Relaxed crystal structures

DyScGe (I4/mmm), relaxed in r2SCAN:
{"group": "I4/mmm", "cell": {"a": 4.231, "c": 15.489}, "sites": [["Dy", "4e", 0, 0, 0.3225], ["Ge", "4e", 0, 0, 0.1278], ["Sc", "4c", 0, 0.5, 0]]}

Dy8Ge5C2 (I-4), relaxed in r2SCAN:
{"group": "I-4", "cell": {"a": 8.585, "c": 8.888}, "sites": [["Dy", "8g", 0.0643, 0.8192, 0.6902], ["Dy", "8g", 0.2905, 0.0648, 0.9437], ["Ge", "8g", 0.3734, 0.7566, 0.8784], ["Ge", "2d", 0, 0.5, 0.75], ["C", "4e", 0, 0, 0.0773]]}
